Relaxed surfaces of Ni2O3 (R-3c)

Miller indices refer to the conventional cell with roughly a = 5.0 Å, c = 13.4 Å. A slab's termination, or an adsorbate's site, needn't be the most stable one. Unless it was free, the lattice is the bulk crystal's, which may come from another functional.

A (01-12) slab with C added as an adsorbate (CNi24O36, net moment 24 μB), relaxed in r2SCAN with the first 32 atoms held:
61
Lattice="4.8423 5.2006 0 -4.8423 5.2006 0 0 0 23.2062" pbc="T T F"
O 0.742 3.362 5.816
O -3.163 5.963 5.816
O 1.679 5.963 5.816
O 0.742 8.563 5.816
Ni 0.06 1.612 6.173
Ni -2.482 4.212 6.173
Ni 2.361 4.212 6.173
Ni 0.06 6.813 6.173
O -1.484 2.679 6.732
O -0.938 5.279 6.732
O 3.905 5.279 6.732
O -1.484 7.879 6.732
Ni 0.01 3.795 7.492
Ni -2.431 6.395 7.492
Ni 2.412 6.395 7.492
Ni 0.01 8.996 7.492
O 0.754 2.086 7.969
O -3.175 4.687 7.969
O 1.667 4.687 7.969
O 0.754 7.287 7.969
O -0.747 3.793 9.257
O -1.674 6.393 9.257
O 3.168 6.393 9.257
O -0.747 8.993 9.257
Ni -0.002 2.029 9.683
Ni -2.419 4.629 9.683
Ni 2.423 4.629 9.683
Ni -0.002 7.229 9.683
O 1.479 3.119 10.353
O -3.9 5.72 10.353
O 0.942 5.72 10.353
O 1.479 8.32 10.353
Ni 0.005 4.19 11.039
Ni 2.415 6.801 11.018
Ni 0.01 9.405 11.044
Ni -2.427 6.816 11.082
O -0.773 2.44 11.409
O -1.654 5.037 11.39
O 3.179 5.039 11.429
O -0.731 7.65 11.45
O 1.668 6.704 12.744
O 0.735 4.058 12.807
O 0.776 9.311 12.81
O -3.251 6.711 12.908
Ni -0.027 2.374 13.232
Ni -2.4 4.913 13.161
Ni 2.442 4.991 13.183
Ni 0.017 7.594 13.198
O -1.447 8.722 13.843
O -1.013 6.11 13.911
O -1.442 3.449 14.075
O 3.955 6.151 14.062
Ni 0.065 4.706 14.511
Ni -2.471 7.265 14.52
Ni 2.382 7.112 14.562
Ni 0.014 9.691 14.643
O 1.73 5.384 14.905
O 0.745 7.905 14.888
C -3.175 6.315 15.921
O -3.847 5.32 16.169
O -2.558 7.207 16.514
